Relaxed structures: Nb(110) on BeO(11−20) (wurtzite structure)

The metal film is strained to fit the substrate, and the learned potential PET-MAD placed it. DFT then relaxed the substrate's upper half and the film's two nearest planes, with the rest of the film rigid.

The interface (42 Be, 32 Nb and 42 O atoms), relaxed in r2SCAN+rVV10:
116
Lattice="-4.6535 0 0 0 -13.0873 0 0 0 28.227" pbc="T T F"
O -1.571 -12.52 5.5
O -3.082 -10.339 5.502
O -1.571 -8.158 5.5
O -3.082 -5.976 5.502
O -1.571 -3.795 5.5
O -3.082 -1.614 5.502
Be -1.718 -11.017 5.68
Be -2.934 -8.836 5.682
Be -1.718 -6.655 5.68
Be -2.934 -4.474 5.682
Be -1.718 -2.292 5.68
Be -2.934 -0.111 5.682
O -3.874 -12.554 6.801
Be -3.893 -10.906 6.768
O -0.779 -10.373 6.8
Be -0.759 -8.725 6.768
O -3.874 -8.192 6.801
Be -3.893 -6.544 6.768
O -0.779 -6.011 6.8
Be -0.759 -4.362 6.768
O -3.874 -3.829 6.801
Be -3.893 -2.181 6.768
O -0.779 -1.649 6.8
Be -0.759 0 6.768
O -1.545 -12.56 8.163
Be -1.554 -10.914 8.177
O -3.108 -10.379 8.164
Be -3.098 -8.733 8.178
O -1.545 -8.197 8.163
Be -1.554 -6.552 8.177
O -3.108 -6.016 8.164
Be -3.098 -4.371 8.178
O -1.545 -3.835 8.163
Be -1.554 -2.189 8.177
O -3.108 -1.654 8.164
Be -3.098 -0.008 8.178
O -3.878 -12.559 9.509
Be -3.878 -10.911 9.509
O -0.775 -10.378 9.509
Be -0.775 -8.73 9.509
O -3.878 -8.196 9.509
Be -3.878 -6.549 9.509
O -0.775 -6.015 9.509
Be -0.775 -4.368 9.509
O -3.878 -3.834 9.509
Be -3.878 -2.186 9.509
O -0.775 -1.653 9.509
Be -0.775 -0.005 9.509
Be -1.561 -10.911 10.844
Be -3.121 -8.73 10.848
O -1.573 -8.194 10.838
Be -3.093 -4.367 10.844
Be -1.533 -2.186 10.848
O -3.08 -1.651 10.838
O -1.541 -12.556 10.865
O -3.112 -10.38 10.86
Be -1.563 -6.55 10.853
O -3.113 -6.012 10.865
O -1.541 -3.836 10.86
Be -3.091 -0.006 10.853
Be -0.747 -13.081 12.227
O -3.863 -12.562 12.22
Be -3.896 -10.93 12.22
O -0.782 -10.36 12.192
Be -0.821 -8.719 12.196
O -3.942 -8.182 12.191
Be -3.907 -6.537 12.227
O -0.791 -6.018 12.22
Be -0.758 -4.386 12.22
O -3.872 -3.816 12.192
Be -3.833 -2.175 12.196
O -0.711 -1.638 12.19
O -1.692 -8.183 13.447
O -2.961 -1.64 13.446
O -1.544 -12.493 13.542
Be -1.586 -10.882 13.456
O -3.138 -10.372 13.521
Be -3.165 -8.78 13.453
Be -1.65 -6.599 13.502
O -3.111 -5.949 13.542
Be -3.069 -4.337 13.456
O -1.516 -3.828 13.521
Be -1.489 -2.236 13.453
Be -3.004 -0.055 13.502
Nb -4.297 -6.716 15.612
Nb -0.358 -0.172 15.612
Nb -2.403 -11.647 15.704
Nb -4.391 -9.968 15.665
Nb -1.852 -8.331 15.663
Nb -2.252 -5.104 15.705
Nb -0.264 -3.424 15.665
Nb -2.805 -1.787 15.662
Nb -0.04 -11.605 17.969
Nb -2.261 -9.972 18.006
Nb -4.516 -8.331 18.01
Nb -2.212 -6.695 18.002
Nb -4.616 -5.061 17.969
Nb -2.395 -3.429 18.006
Nb -0.14 -1.788 18.01
Nb -2.444 -0.152 18.002
Nb -2.328 -11.593 20.335
Nb -0.001 -9.957 20.335
Nb -2.328 -8.321 20.335
Nb -0.001 -6.685 20.335
Nb -2.328 -5.049 20.335
Nb -0.001 -3.413 20.335
Nb -2.328 -1.777 20.335
Nb -0.001 -0.142 20.335
Nb -0.002 -11.593 22.665
Nb -2.328 -9.957 22.665
Nb -0.002 -8.321 22.665
Nb -2.328 -6.685 22.665
Nb -0.002 -5.049 22.665
Nb -2.328 -3.413 22.665
Nb -0.002 -1.777 22.665
Nb -2.328 -0.142 22.665

The substrate's slab alone (42 Be and 42 O atoms), relaxed in r2SCAN+rVV10:
84
Lattice="-4.6535 0 0 0 -13.0873 0 0 0 28.227" pbc="T T F"
O -1.571 -12.52 5.5
O -3.082 -10.339 5.502
O -1.571 -8.158 5.5
O -3.082 -5.976 5.502
O -1.571 -3.795 5.5
O -3.082 -1.614 5.502
Be -1.718 -11.017 5.68
Be -2.934 -8.836 5.682
Be -1.718 -6.655 5.68
Be -2.934 -4.474 5.682
Be -1.718 -2.292 5.68
Be -2.934 -0.111 5.682
O -3.874 -12.554 6.801
Be -3.893 -10.906 6.768
O -0.779 -10.373 6.8
Be -0.759 -8.725 6.768
O -3.874 -8.192 6.801
Be -3.893 -6.544 6.768
O -0.779 -6.011 6.8
Be -0.759 -4.362 6.768
O -3.874 -3.829 6.801
Be -3.893 -2.181 6.768
O -0.779 -1.649 6.8
Be -0.759 0 6.768
O -1.545 -12.56 8.163
Be -1.554 -10.914 8.177
O -3.108 -10.379 8.164
Be -3.098 -8.733 8.178
O -1.545 -8.197 8.163
Be -1.554 -6.552 8.177
O -3.108 -6.016 8.164
Be -3.098 -4.371 8.178
O -1.545 -3.835 8.163
Be -1.554 -2.189 8.177
O -3.108 -1.654 8.164
Be -3.098 -0.008 8.178
O -3.878 -12.559 9.509
Be -3.878 -10.911 9.509
O -0.775 -10.378 9.509
Be -0.775 -8.73 9.509
O -3.878 -8.196 9.509
Be -3.878 -6.549 9.509
O -0.775 -6.015 9.509
Be -0.775 -4.368 9.509
O -3.878 -3.834 9.509
Be -3.878 -2.186 9.509
O -0.775 -1.653 9.509
Be -0.775 -0.005 9.509
Be -1.555 -10.914 10.84
Be -3.099 -8.733 10.841
Be -1.555 -6.551 10.84
Be -3.099 -4.37 10.841
Be -1.555 -2.189 10.84
Be -3.099 -0.008 10.841
O -1.545 -12.56 10.855
O -3.108 -10.379 10.855
O -1.545 -8.198 10.855
O -3.108 -6.016 10.855
O -1.545 -3.835 10.855
O -3.108 -1.654 10.855
O -3.874 -12.555 12.217
Be -3.893 -10.907 12.25
O -0.779 -10.374 12.217
Be -0.76 -8.726 12.25
O -3.874 -8.192 12.217
Be -3.893 -6.544 12.25
O -0.779 -6.011 12.217
Be -0.76 -4.363 12.25
O -3.874 -3.83 12.217
Be -3.893 -2.182 12.25
O -0.779 -1.649 12.217
Be -0.76 -0.001 12.25
Be -1.719 -11.019 13.334
Be -2.933 -8.838 13.334
Be -1.719 -6.657 13.334
Be -2.933 -4.476 13.334
Be -1.719 -2.294 13.334
Be -2.933 -0.113 13.334
O -1.572 -12.521 13.516
O -3.082 -10.339 13.517
O -1.572 -8.159 13.516
O -3.082 -5.977 13.517
O -1.572 -3.796 13.516
O -3.082 -1.615 13.517

The strained film alone (32 Nb atoms), relaxed in r2SCAN+rVV10:
32
Lattice="-4.6535 0 0 0 -13.0873 0 0 0 28.227" pbc="T T F"
Nb -0.498 -12.819 15.86
Nb -2.825 -11.184 15.86
Nb -0.498 -9.547 15.86
Nb -2.825 -7.912 15.86
Nb -0.498 -6.276 15.86
Nb -2.825 -4.64 15.86
Nb -0.498 -3.004 15.86
Nb -2.825 -1.368 15.86
Nb -2.825 -12.82 18.103
Nb -0.498 -11.184 18.103
Nb -2.825 -9.548 18.103
Nb -0.498 -7.912 18.103
Nb -2.825 -6.276 18.103
Nb -0.498 -4.64 18.103
Nb -2.825 -3.004 18.103
Nb -0.498 -1.368 18.103
Nb -0.496 -12.819 20.449
Nb -2.823 -11.183 20.449
Nb -0.496 -9.547 20.449
Nb -2.823 -7.911 20.449
Nb -0.496 -6.275 20.449
Nb -2.823 -4.639 20.449
Nb -0.496 -3.004 20.449
Nb -2.823 -1.368 20.449
Nb -2.823 -12.819 22.779
Nb -0.496 -11.183 22.779
Nb -2.823 -9.547 22.779
Nb -0.496 -7.911 22.779
Nb -2.823 -6.275 22.779
Nb -0.496 -4.639 22.779
Nb -2.823 -3.004 22.779
Nb -0.496 -1.368 22.779
